Relaxed point defects in AgPS (Pnma)

Each is one defect in a periodic cell, named by the atoms that it adds and removes. Nearby atoms may have rearranged, and its site needn't be the most stable one. Unless it was free, the lattice is the bulk crystal's, which may come from another functional.

One interstitial Co atom (Ag24CoP24S24, charge +2, atomic moments summing to 2.7 μB), loosely relaxed in r2SCAN:
73
Lattice="0 0 -11.7556 -11.9916 0 0 0 10.6242 -5.8778" pbc="T T T"
S -7.887 7.986 -16.079
P -11.984 7.971 -15.464
Ag -4.241 7.915 -15.218
Ag -7.71 9.696 -14.158
Ag -7.834 6.242 -14.14
P -0.025 6.191 -13.984
P -0.022 9.739 -13.985
S -4.189 6.082 -13.34
S -4.119 9.656 -13.299
S -10.107 9.725 -13.21
S -10.167 6.176 -13.074
S -4.012 2.644 -12.867
P -6.077 6.198 -12.49
P -6.015 9.727 -12.466
P -6.054 2.643 -12.416
Ag -1.829 6.278 -12.386
Ag -1.749 9.78 -12.307
Ag -1.055 2.799 -12.188
Ag -10.34 1.076 -11.308
Ag -10.351 4.225 -11.31
Ag -10.223 8.012 -11.239
P -6.106 0.864 -10.972
P -6.11 4.442 -10.978
P -5.977 7.972 -10.992
Co -3.199 2.64 -10.767
S -1.968 0.806 -10.359
S -1.88 7.945 -10.431
S -1.977 4.484 -10.335
S -7.992 0.887 -10.172
S -7.997 4.43 -10.18
S -7.879 7.95 -10.189
P -0.005 0.918 -9.554
P -11.978 7.963 -9.593
P -0.002 4.388 -9.531
Ag -4.214 8.025 -9.35
Ag -4.432 0.793 -9.24
Ag -4.441 4.516 -9.244
Ag -7.803 2.644 -8.259
Ag -7.73 6.182 -8.273
Ag -7.841 9.677 -8.266
P -0.022 6.221 -8.1
P -0.044 9.754 -8.1
P -0.064 2.659 -8.043
S -4.199 9.83 -7.471
S -4.147 2.646 -7.429
S -4.119 6.258 -7.428
S -10.114 6.255 -7.311
S -10.168 2.668 -7.23
S -10.177 9.793 -7.209
P -6.056 2.645 -6.606
P -6.016 6.183 -6.595
P -6.084 9.713 -6.618
Ag -1.849 9.634 -6.496
Ag -1.798 2.629 -6.391
Ag -1.753 6.197 -6.425
Ag -10.192 0.775 -5.396
Ag -10.151 4.525 -5.399
Ag -10.237 7.967 -5.358
P -5.965 0.906 -5.125
P -5.957 4.406 -5.128
P -5.983 7.958 -5.125
S -1.896 0.869 -4.491
S -1.862 4.412 -4.525
S -1.895 7.967 -4.529
S -7.867 0.856 -4.325
S -7.846 4.454 -4.301
P -11.955 0.831 -3.763
P -11.928 4.472 -3.779
Ag -4.235 1.068 -3.398
Ag -4.194 4.311 -3.443
Ag -7.505 2.617 -2.516
P -11.803 2.668 -2.391
S -9.9 2.669 -1.583
